Relaxed structures from a DFT study of a neutral Ga atom on Si's site in H-covered Si(001)-2×1, strained by +3.0% in its plane

They can include metastable forms and reference structures, such as a clean host or a free molecule. Learned potentials proposed many of the starting structures, and made any amorphous part.

A slab (GaH48Si223, net moment 0.9 μB), relaxed in r2SCAN+rVV10 with the first 64 atoms held:
272
Lattice="15.836 0 0 0 15.836 0 0 0 32.5" pbc="T T F"
H 1.154 1.98 6
H 2.805 1.98 6
H 5.113 1.98 6
H 6.764 1.98 6
H 9.072 1.98 6
H 10.723 1.98 6
H 13.031 1.98 6
H 14.682 1.98 6
H 1.154 5.939 6
H 2.805 5.939 6
H 5.113 5.939 6
H 6.764 5.939 6
H 9.072 5.939 6
H 10.723 5.939 6
H 13.031 5.939 6
H 14.682 5.939 6
H 1.154 9.898 6
H 2.805 9.898 6
H 5.113 9.898 6
H 6.764 9.898 6
H 9.072 9.898 6
H 10.723 9.898 6
H 13.031 9.898 6
H 14.682 9.898 6
H 1.154 13.857 6
H 2.805 13.857 6
H 5.113 13.857 6
H 6.764 13.857 6
H 9.072 13.857 6
H 10.723 13.857 6
H 13.031 13.857 6
H 14.682 13.857 6
Si 0 1.98 6.942
Si 3.959 1.98 6.942
Si 7.918 1.98 6.942
Si 11.877 1.98 6.942
Si 0 5.939 6.942
Si 3.959 5.939 6.942
Si 7.918 5.939 6.942
Si 11.877 5.939 6.942
Si 0 9.898 6.942
Si 3.959 9.898 6.942
Si 7.918 9.898 6.942
Si 11.877 9.898 6.942
Si 0 13.857 6.942
Si 3.959 13.857 6.942
Si 7.918 13.857 6.942
Si 11.877 13.857 6.942
Si 0 0 8.273
Si 3.959 0 8.273
Si 7.918 0 8.273
Si 11.877 0 8.273
Si 0 3.959 8.273
Si 3.959 3.959 8.273
Si 7.918 3.959 8.273
Si 11.877 3.959 8.273
Si 0 7.918 8.273
Si 3.959 7.918 8.273
Si 7.918 7.918 8.273
Si 11.877 7.918 8.273
Si 0 11.877 8.273
Si 3.959 11.877 8.273
Si 7.918 11.877 8.273
Si 11.877 11.877 8.273
Si 1.979 0.001 9.598
Si 5.938 0 9.604
Si 9.897 0.001 9.598
Si 13.856 0.001 9.604
Si 1.979 3.96 9.597
Si 5.938 3.96 9.604
Si 9.897 3.96 9.598
Si 13.857 3.96 9.604
Si 1.98 7.917 9.598
Si 5.939 7.918 9.604
Si 9.898 7.918 9.597
Si 13.857 7.918 9.604
Si 1.98 11.876 9.598
Si 5.939 11.876 9.604
Si 9.898 11.876 9.598
Si 13.857 11.877 9.604
Si 1.979 1.981 10.923
Si 5.939 1.98 10.935
Si 9.898 1.98 10.923
Si 13.856 1.98 10.935
Si 1.98 5.939 10.924
Si 5.939 5.938 10.935
Si 9.898 5.939 10.923
Si 13.856 5.939 10.935
Si 1.98 9.896 10.923
Si 5.939 9.896 10.935
Si 9.898 9.897 10.923
Si 13.856 9.897 10.935
Si 1.98 13.856 10.921
Si 5.939 13.856 10.934
Si 9.897 13.857 10.922
Si 13.856 13.857 10.934
Si 0.006 1.981 12.257
Si 3.952 1.982 12.257
Si 7.925 1.981 12.257
Si 11.869 1.982 12.257
Si 0.006 5.938 12.257
Si 3.953 5.939 12.257
Si 7.925 5.939 12.257
Si 11.87 5.939 12.257
Si 0.007 9.895 12.257
Si 3.953 9.896 12.257
Si 7.926 9.896 12.257
Si 11.87 9.896 12.257
Si 0.007 13.856 12.254
Si 3.952 13.857 12.254
Si 7.926 13.856 12.256
Si 11.869 13.857 12.256
Si 0.012 0 13.582
Si 3.947 0.001 13.581
Si 7.929 0 13.584
Si 11.867 0.001 13.584
Si 0.009 3.96 13.587
Si 3.95 3.961 13.587
Si 7.93 3.96 13.587
Si 11.866 3.961 13.587
Si 0.009 7.916 13.587
Si 3.95 7.917 13.587
Si 7.93 7.917 13.587
Si 11.866 7.917 13.587
Si 0.012 11.876 13.581
Si 3.947 11.877 13.582
Si 7.929 11.875 13.584
Si 11.866 11.877 13.584
Si 1.979 0.001 14.934
Si 5.937 0 14.884
Si 9.897 0.002 14.936
Si 13.858 -0.001 14.884
Si 1.979 3.96 14.937
Si 5.941 3.961 14.892
Si 9.897 3.962 14.94
Si 13.854 3.961 14.892
Si 1.98 7.917 14.937
Si 5.941 7.917 14.892
Si 9.898 7.916 14.94
Si 13.854 7.916 14.892
Si 1.98 11.876 14.934
Si 5.938 11.878 14.884
Si 9.898 11.875 14.936
Si 13.858 11.878 14.884
Si 5.935 1.978 16.201
Si 13.86 1.978 16.202
Si 5.944 5.939 16.215
Si 13.851 5.939 16.215
Si 5.935 9.899 16.202
Si 13.86 9.9 16.202
Si 5.935 13.857 16.2
Si 13.86 13.857 16.2
Si 1.98 1.98 16.273
Si 9.898 1.982 16.276
Si 1.98 5.939 16.276
Si 9.898 5.939 16.282
Si 1.979 9.897 16.273
Si 9.898 9.895 16.276
Si 1.98 13.857 16.27
Si 9.897 13.857 16.271
Si 3.996 1.981 17.566
Si 7.876 1.979 17.563
Si 11.918 1.978 17.563
Si 15.799 1.98 17.566
Si 3.997 5.939 17.569
Si 7.888 5.939 17.583
Si 11.907 5.939 17.583
Si 15.798 5.939 17.569
Si 3.996 9.897 17.566
Si 7.877 9.9 17.564
Si 11.919 9.899 17.564
Si 15.8 9.897 17.566
Si 3.994 13.857 17.564
Si 7.878 13.857 17.56
Si 11.917 13.856 17.56
Si 15.801 13.856 17.564
Si 4.01 0 18.891
Si 7.866 -0.002 18.888
Si 15.786 0 18.891
Si 4.013 3.959 18.897
Si 7.872 3.951 18.901
Si 11.924 3.95 18.901
Si 15.783 3.959 18.897
Si 4.012 7.919 18.897
Si 7.871 7.926 18.901
Si 11.923 7.926 18.901
Si 15.783 7.919 18.897
Si 4.009 11.878 18.891
Si 7.866 11.88 18.888
Si 11.929 11.879 18.888
Si 15.785 11.878 18.891
Si 11.929 15.834 18.888
Si 1.98 0.001 20.105
Si 9.898 3.92 20.112
Si 1.98 3.959 20.104
Si 1.979 7.919 20.105
Si 9.897 7.958 20.113
Si 1.979 11.877 20.106
Si 9.897 11.895 20.101
Si 9.898 15.819 20.1
Si 5.938 0.001 20.326
Si 13.857 0 20.326
Si 5.941 3.964 20.335
Si 13.855 3.963 20.335
Si 5.94 7.914 20.335
Si 13.855 7.914 20.335
Si 5.938 11.878 20.326
Si 13.857 11.877 20.326
Si 1.98 1.98 21.39
Si 9.899 1.952 21.371
Si 1.98 5.939 21.387
Ga 9.898 5.938 21.395
Si 1.979 9.898 21.39
Si 9.897 9.926 21.372
Si 1.98 13.857 21.388
Si 9.898 13.857 21.384
Si 5.944 1.979 21.699
Si 13.852 1.978 21.699
Si 5.933 5.939 21.724
Si 13.863 5.939 21.724
Si 5.943 9.899 21.699
Si 13.851 9.899 21.699
Si 5.94 13.858 21.697
Si 13.855 13.857 21.697
Si 0.132 1.979 22.879
Si 3.829 1.979 22.879
Si 8.06 1.985 22.873
Si 11.737 1.983 22.874
Si 0.144 5.939 22.874
Si 3.815 5.939 22.874
Si 8.004 5.941 22.916
Si 11.792 5.938 22.916
Si 0.131 9.898 22.879
Si 3.828 9.898 22.879
Si 8.058 9.895 22.874
Si 11.736 9.893 22.874
Si 0.133 13.857 22.879
Si 3.827 13.856 22.879
Si 8.054 13.858 22.878
Si 11.741 13.856 22.878
Si 0.77 0 24.054
Si 3.189 0 24.054
Si 8.688 0.004 24.051
Si 11.108 0.003 24.051
Si 0.772 3.959 24.054
Si 3.188 3.959 24.054
Si 8.685 3.966 24.059
Si 11.112 3.964 24.06
Si 0.771 7.918 24.054
Si 3.188 7.918 24.054
Si 8.683 7.915 24.061
Si 11.11 7.913 24.06
Si 0.77 11.877 24.054
Si 3.189 11.877 24.054
Si 8.687 11.876 24.051
Si 11.107 11.874 24.051
H 8.212 3.884 25.475
H 11.584 3.88 25.476
H 0.27 3.959 25.461
H 3.689 3.96 25.461
H 0.27 7.916 25.461
H 3.689 7.918 25.461
H 8.212 7.998 25.477
H 11.583 7.995 25.476
H 0.273 11.879 25.463
H 3.686 11.879 25.462
H 8.189 11.881 25.46
H 11.605 11.88 25.46
H 0.273 15.834 25.462
H 3.686 15.834 25.462
H 8.19 15.833 25.459
H 11.606 15.833 25.459

A slab (GaH48Si223), relaxed in r2SCAN+rVV10 with the first 64 atoms held:
272
Lattice="15.836 0 0 0 15.836 0 0 0 32.5" pbc="T T F"
H 1.154 1.98 6
H 2.805 1.98 6
H 5.113 1.98 6
H 6.764 1.98 6
H 9.072 1.98 6
H 10.723 1.98 6
H 13.031 1.98 6
H 14.682 1.98 6
H 1.154 5.939 6
H 2.805 5.939 6
H 5.113 5.939 6
H 6.764 5.939 6
H 9.072 5.939 6
H 10.723 5.939 6
H 13.031 5.939 6
H 14.682 5.939 6
H 1.154 9.898 6
H 2.805 9.898 6
H 5.113 9.898 6
H 6.764 9.898 6
H 9.072 9.898 6
H 10.723 9.898 6
H 13.031 9.898 6
H 14.682 9.898 6
H 1.154 13.857 6
H 2.805 13.857 6
H 5.113 13.857 6
H 6.764 13.857 6
H 9.072 13.857 6
H 10.723 13.857 6
H 13.031 13.857 6
H 14.682 13.857 6
Si 0 1.98 6.942
Si 3.959 1.98 6.942
Si 7.918 1.98 6.942
Si 11.877 1.98 6.942
Si 0 5.939 6.942
Si 3.959 5.939 6.942
Si 7.918 5.939 6.942
Si 11.877 5.939 6.942
Si 0 9.898 6.942
Si 3.959 9.898 6.942
Si 7.918 9.898 6.942
Si 11.877 9.898 6.942
Si 0 13.857 6.942
Si 3.959 13.857 6.942
Si 7.918 13.857 6.942
Si 11.877 13.857 6.942
Si 0 0 8.273
Si 3.959 0 8.273
Si 7.918 0 8.273
Si 11.877 0 8.273
Si 0 3.959 8.273
Si 3.959 3.959 8.273
Si 7.918 3.959 8.273
Si 11.877 3.959 8.273
Si 0 7.918 8.273
Si 3.959 7.918 8.273
Si 7.918 7.918 8.273
Si 11.877 7.918 8.273
Si 0 11.877 8.273
Si 3.959 11.877 8.273
Si 7.918 11.877 8.273
Si 11.877 11.877 8.273
Si 1.98 0 9.598
Si 5.939 0 9.604
Si 9.897 0 9.598
Si 13.857 0 9.601
Si 1.98 3.959 9.598
Si 5.938 3.96 9.604
Si 9.897 3.959 9.598
Si 13.856 3.959 9.604
Si 1.98 7.918 9.598
Si 5.939 7.918 9.604
Si 9.898 7.918 9.598
Si 13.857 7.918 9.604
Si 1.98 11.877 9.598
Si 5.939 11.877 9.604
Si 9.898 11.877 9.598
Si 13.857 11.877 9.604
Si 1.981 1.98 10.923
Si 5.939 1.98 10.934
Si 9.897 1.98 10.923
Si 13.857 1.978 10.931
Si 1.981 5.939 10.924
Si 5.939 5.939 10.935
Si 9.896 5.939 10.924
Si 13.856 5.939 10.934
Si 1.981 9.897 10.924
Si 5.939 9.897 10.935
Si 9.896 9.897 10.924
Si 13.857 9.897 10.934
Si 1.981 13.856 10.923
Si 5.938 13.856 10.934
Si 9.896 13.857 10.923
Si 13.857 13.858 10.931
Si 0.006 1.977 12.253
Si 3.953 1.98 12.258
Si 7.924 1.98 12.258
Si 11.871 1.978 12.253
Si 0.007 5.938 12.256
Si 3.953 5.94 12.258
Si 7.924 5.939 12.258
Si 11.87 5.939 12.256
Si 0.007 9.897 12.256
Si 3.953 9.897 12.258
Si 7.924 9.896 12.258
Si 11.87 9.898 12.256
Si 0.006 13.858 12.253
Si 3.953 13.856 12.258
Si 7.924 13.856 12.258
Si 11.871 13.859 12.253
Si 0.011 0 13.584
Si 3.95 0 13.585
Si 7.927 0 13.585
Si 11.866 0 13.584
Si 0.008 3.956 13.579
Si 3.95 3.96 13.586
Si 7.927 3.96 13.586
Si 11.869 3.957 13.579
Si 0.011 7.918 13.585
Si 3.951 7.918 13.588
Si 7.927 7.918 13.588
Si 11.866 7.918 13.585
Si 0.008 11.879 13.579
Si 3.95 11.876 13.586
Si 7.927 11.876 13.586
Si 11.869 11.88 13.58
Si 1.98 0 14.935
Si 5.939 0 14.892
Si 9.897 0 14.935
Si 13.857 0 14.887
Si 1.976 3.955 14.928
Si 5.939 3.964 14.895
Si 9.901 3.955 14.928
Si 13.856 3.958 14.886
Si 1.98 7.918 14.937
Si 5.939 7.918 14.896
Si 9.897 7.918 14.937
Si 13.857 7.918 14.888
Si 1.976 11.881 14.928
Si 5.939 11.872 14.895
Si 9.902 11.881 14.928
Si 13.857 11.878 14.886
Si 5.939 1.981 16.208
Si 13.857 1.98 16.204
Si 5.939 5.942 16.218
Si 13.857 5.938 16.205
Si 5.939 9.894 16.218
Si 13.856 9.898 16.205
Si 5.938 13.855 16.208
Si 13.856 13.856 16.204
Si 1.982 1.98 16.271
Si 9.896 1.98 16.271
Si 1.978 5.931 16.265
Si 9.899 5.931 16.265
Si 1.978 9.905 16.265
Si 9.899 9.905 16.265
Si 1.982 13.856 16.271
Si 9.895 13.856 16.271
Si 3.996 1.983 17.57
Si 7.881 1.983 17.57
Si 11.912 1.981 17.563
Si 15.802 1.981 17.563
Si 3.982 5.947 17.566
Si 7.895 5.947 17.566
Si 11.912 5.94 17.563
Si 15.801 5.94 17.563
Si 3.982 9.889 17.566
Si 7.895 9.889 17.566
Si 11.912 9.896 17.563
Si 15.802 9.896 17.563
Si 3.996 13.853 17.57
Si 7.881 13.853 17.57
Si 11.912 13.855 17.562
Si 15.801 13.855 17.563
Si 4.012 0 18.894
Si 7.865 0 18.893
Si 11.924 -0.001 18.887
Si 15.789 0 18.887
Si 4.015 3.965 18.896
Si 7.863 3.965 18.896
Si 11.925 3.96 18.891
Si 15.789 3.961 18.89
Si 3.991 7.918 18.89
Si 7.886 7.918 18.89
Si 11.933 7.918 18.897
Si 15.78 7.918 18.897
Si 4.014 11.871 18.895
Si 7.862 11.871 18.896
Si 11.924 11.875 18.89
Si 15.788 11.876 18.891
Si 1.98 0 20.106
Si 9.897 0 20.106
Si 1.982 3.963 20.106
Si 9.895 3.962 20.106
Si 1.974 7.918 20.094
Si 9.903 7.918 20.094
Si 1.982 11.874 20.106
Si 9.895 11.873 20.106
Si 5.938 0 20.336
Si 13.857 0 20.315
Si 5.939 3.954 20.348
Si 13.857 3.961 20.321
Ga 5.938 7.918 20.348
Si 13.857 7.918 20.32
Si 5.938 11.882 20.348
Si 13.856 11.875 20.321
Si 1.979 1.982 21.388
Si 9.898 1.98 21.388
Si 1.989 5.941 21.392
Si 9.889 5.94 21.393
Si 1.988 9.896 21.393
Si 9.888 9.895 21.393
Si 1.979 13.855 21.388
Si 9.898 13.855 21.388
Si 5.939 1.974 21.701
Si 13.857 1.977 21.687
Si 5.939 5.91 21.722
Si 13.857 5.94 21.695
Si 5.938 9.926 21.722
Si 13.856 9.896 21.695
Si 5.938 13.862 21.701
Si 13.856 13.859 21.687
Si 0.127 1.978 22.872
Si 3.821 1.982 22.885
Si 8.057 1.982 22.885
Si 11.75 1.977 22.872
Si 0.134 5.938 22.874
Si 3.833 5.92 22.895
Si 8.045 5.92 22.895
Si 11.744 5.937 22.875
Si 0.133 9.899 22.875
Si 3.832 9.916 22.895
Si 8.044 9.916 22.895
Si 11.743 9.898 22.874
Si 0.127 13.858 22.872
Si 3.82 13.853 22.885
Si 8.056 13.854 22.885
Si 11.75 13.857 22.872
Si 0.761 0.001 24.049
Si 11.116 -0.001 24.049
Si 0.772 7.918 24.05
Si 3.192 7.918 24.049
Si 8.684 7.918 24.05
Si 11.105 7.917 24.05
Si 3.179 0 24.052
Si 8.697 0 24.053
Si 0.749 3.954 24.056
Si 3.164 3.954 24.07
Si 8.714 3.954 24.07
Si 11.129 3.953 24.056
Si 0.748 11.882 24.057
Si 3.163 11.882 24.07
Si 8.713 11.882 24.07
Si 11.128 11.881 24.056
H 0.257 0 25.456
H 3.67 0 25.463
H 8.207 0 25.464
H 11.62 -0.001 25.455
H 0.229 3.948 25.456
H 3.652 3.935 25.482
H 8.224 3.934 25.482
H 11.649 3.948 25.456
H 0.268 7.918 25.456
H 3.673 7.919 25.464
H 8.204 7.917 25.465
H 11.609 7.917 25.456
H 0.227 11.888 25.457
H 3.652 11.901 25.481
H 8.224 11.9 25.482
H 11.648 11.887 25.456

A slab (GaH48Si223, net moment 1 μB), relaxed in r2SCAN+rVV10 with the first 64 atoms held:
272
Lattice="15.836 0 0 0 15.836 0 0 0 32.5" pbc="T T F"
H 1.154 1.98 6
H 2.805 1.98 6
H 5.113 1.98 6
H 6.764 1.98 6
H 9.072 1.98 6
H 10.723 1.98 6
H 13.031 1.98 6
H 14.682 1.98 6
H 1.154 5.939 6
H 2.805 5.939 6
H 5.113 5.939 6
H 6.764 5.939 6
H 9.072 5.939 6
H 10.723 5.939 6
H 13.031 5.939 6
H 14.682 5.939 6
H 1.154 9.898 6
H 2.805 9.898 6
H 5.113 9.898 6
H 6.764 9.898 6
H 9.072 9.898 6
H 10.723 9.898 6
H 13.031 9.898 6
H 14.682 9.898 6
H 1.154 13.857 6
H 2.805 13.857 6
H 5.113 13.857 6
H 6.764 13.857 6
H 9.072 13.857 6
H 10.723 13.857 6
H 13.031 13.857 6
H 14.682 13.857 6
Si 0 1.98 6.942
Si 3.959 1.98 6.942
Si 7.918 1.98 6.942
Si 11.877 1.98 6.942
Si 0 5.939 6.942
Si 3.959 5.939 6.942
Si 7.918 5.939 6.942
Si 11.877 5.939 6.942
Si 0 9.898 6.942
Si 3.959 9.898 6.942
Si 7.918 9.898 6.942
Si 11.877 9.898 6.942
Si 0 13.857 6.942
Si 3.959 13.857 6.942
Si 7.918 13.857 6.942
Si 11.877 13.857 6.942
Si 0 0 8.273
Si 3.959 0 8.273
Si 7.918 0 8.273
Si 11.877 0 8.273
Si 0 3.959 8.273
Si 3.959 3.959 8.273
Si 7.918 3.959 8.273
Si 11.877 3.959 8.273
Si 0 7.918 8.273
Si 3.959 7.918 8.273
Si 7.918 7.918 8.273
Si 11.877 7.918 8.273
Si 0 11.877 8.273
Si 3.959 11.877 8.273
Si 7.918 11.877 8.273
Si 11.877 11.877 8.273
Si 1.98 0 9.596
Si 5.939 0 9.604
Si 9.898 0 9.598
Si 13.856 0 9.604
Si 1.979 3.96 9.597
Si 5.939 3.96 9.604
Si 9.897 3.96 9.598
Si 13.856 3.96 9.604
Si 1.98 7.918 9.597
Si 5.939 7.918 9.604
Si 9.898 7.918 9.598
Si 13.856 7.918 9.604
Si 1.98 11.876 9.597
Si 5.939 11.876 9.604
Si 9.898 11.876 9.598
Si 13.857 11.876 9.604
Si 1.98 1.98 10.92
Si 5.94 1.98 10.934
Si 9.898 1.98 10.923
Si 13.855 1.98 10.934
Si 1.979 5.939 10.923
Si 5.94 5.939 10.935
Si 9.898 5.939 10.924
Si 13.855 5.939 10.935
Si 1.98 9.897 10.923
Si 5.94 9.897 10.935
Si 9.897 9.897 10.924
Si 13.855 9.897 10.935
Si 1.98 13.857 10.92
Si 5.94 13.856 10.935
Si 9.897 13.856 10.923
Si 13.855 13.856 10.934
Si 0.007 1.978 12.253
Si 3.952 1.979 12.253
Si 7.926 1.981 12.258
Si 11.869 1.981 12.258
Si 0.006 5.939 12.257
Si 3.953 5.94 12.256
Si 7.926 5.94 12.259
Si 11.869 5.94 12.259
Si 0.007 9.896 12.256
Si 3.953 9.897 12.257
Si 7.926 9.896 12.259
Si 11.869 9.896 12.259
Si 0.007 13.857 12.253
Si 3.952 13.858 12.254
Si 7.926 13.855 12.258
Si 11.869 13.855 12.258
Si 0.011 0 13.581
Si 3.948 0 13.581
Si 7.929 0 13.584
Si 11.866 0 13.584
Si 0.012 3.958 13.581
Si 3.947 3.958 13.58
Si 7.93 3.96 13.587
Si 11.865 3.961 13.587
Si 0.009 7.918 13.586
Si 3.95 7.918 13.586
Si 7.931 7.918 13.589
Si 11.865 7.918 13.589
Si 0.012 11.878 13.58
Si 3.947 11.878 13.581
Si 7.93 11.875 13.587
Si 11.865 11.876 13.587
Si 1.98 0 14.932
Si 5.938 0.001 14.885
Si 9.898 0 14.936
Si 13.857 0 14.886
Si 1.979 3.958 14.933
Si 5.936 3.957 14.885
Si 9.897 3.966 14.943
Si 13.858 3.956 14.885
Si 1.98 7.918 14.936
Si 5.941 7.918 14.893
Si 9.898 7.918 14.944
Si 13.854 7.918 14.893
Si 1.98 11.878 14.933
Si 5.937 11.88 14.885
Si 9.898 11.871 14.943
Si 13.859 11.88 14.884
Si 5.937 1.979 16.202
Si 13.858 1.979 16.203
Si 5.936 5.933 16.204
Si 13.859 5.933 16.204
Si 5.936 9.903 16.204
Si 13.859 9.903 16.204
Si 5.937 13.857 16.203
Si 13.858 13.857 16.202
Si 1.98 1.978 16.27
Si 9.897 1.981 16.273
Si 1.98 5.936 16.271
Si 9.898 5.945 16.29
Si 1.979 9.9 16.271
Si 9.898 9.892 16.29
Si 1.979 13.858 16.27
Si 9.897 13.855 16.273
Si 3.995 1.979 17.564
Si 7.879 1.98 17.564
Si 11.916 1.979 17.564
Si 15.8 1.979 17.564
Si 3.994 5.938 17.566
Si 7.873 5.945 17.575
Si 11.922 5.944 17.574
Si 15.801 5.938 17.565
Si 3.994 9.898 17.566
Si 7.874 9.892 17.575
Si 11.923 9.891 17.574
Si 15.801 9.898 17.565
Si 3.994 13.857 17.564
Si 7.879 13.857 17.564
Si 11.916 13.856 17.564
Si 15.8 13.857 17.564
Si 4.009 0 18.893
Si 7.866 0.001 18.89
Si 11.928 -0.001 18.89
Si 15.785 0 18.892
Si 4.009 3.957 18.892
Si 7.867 3.958 18.893
Si 11.928 3.957 18.893
Si 15.787 3.957 18.892
Si 3.996 7.918 18.895
Si 7.821 7.918 18.901
Si 11.974 7.918 18.901
Si 15.799 7.918 18.895
Si 4.008 11.879 18.892
Si 7.867 11.879 18.893
Si 11.927 11.878 18.893
Si 15.786 11.879 18.892
Si 1.979 0 20.107
Si 9.897 0 20.103
Si 9.897 3.933 20.113
Si 1.98 3.958 20.107
Si 1.979 7.918 20.106
Ga 9.898 7.918 20.099
Si 1.979 11.878 20.107
Si 9.897 11.903 20.113
Si 5.939 0 20.328
Si 13.856 0 20.328
Si 5.937 3.957 20.327
Si 13.858 3.957 20.327
Si 5.913 7.918 20.322
Si 13.882 7.917 20.322
Si 5.937 11.879 20.327
Si 13.858 11.878 20.327
Si 1.98 1.979 21.391
Si 9.898 1.962 21.388
Si 1.979 5.938 21.391
Si 9.898 5.894 21.38
Si 1.979 9.898 21.391
Si 9.895 9.942 21.38
Si 1.979 13.857 21.391
Si 9.897 13.873 21.388
Si 5.94 1.979 21.701
Si 13.855 1.978 21.7
Si 5.94 5.936 21.699
Si 13.855 5.936 21.699
Si 5.939 9.9 21.699
Si 13.854 9.9 21.698
Si 5.939 13.858 21.701
Si 13.855 13.857 21.7
Si 0.133 1.979 22.882
Si 3.826 1.979 22.882
Si 8.054 1.98 22.882
Si 11.741 1.979 22.882
Si 0.132 5.936 22.88
Si 3.827 5.936 22.88
Si 8.056 5.923 22.875
Si 11.739 5.922 22.876
Si 0.132 9.9 22.88
Si 3.826 9.9 22.88
Si 8.055 9.914 22.877
Si 11.738 9.912 22.875
Si 0.132 13.857 22.882
Si 3.826 13.857 22.882
Si 8.053 13.857 22.882
Si 11.741 13.856 22.882
Si 8.689 7.918 24.028
Si 11.105 7.917 24.027
Si 0.77 0 24.058
Si 3.188 0 24.058
Si 8.687 0 24.059
Si 11.108 -0.001 24.058
Si 0.77 3.958 24.058
Si 3.189 3.958 24.058
Si 8.687 3.954 24.071
Si 11.109 3.952 24.071
Si 0.77 7.918 24.053
Si 3.189 7.918 24.053
Si 0.77 11.877 24.058
Si 3.188 11.877 24.058
Si 8.685 11.883 24.071
Si 11.108 11.882 24.07
H 8.2 7.917 25.44
H 11.594 7.918 25.439
H 0.273 0 25.467
H 3.685 0 25.466
H 8.19 0 25.468
H 11.604 -0.001 25.467
H 8.187 3.922 25.479
H 11.608 3.92 25.479
H 0.273 3.956 25.466
H 3.686 3.957 25.467
H 0.275 7.917 25.462
H 3.684 7.919 25.462
H 0.272 11.879 25.466
H 3.685 11.879 25.466
H 8.187 11.915 25.48
H 11.608 11.912 25.478
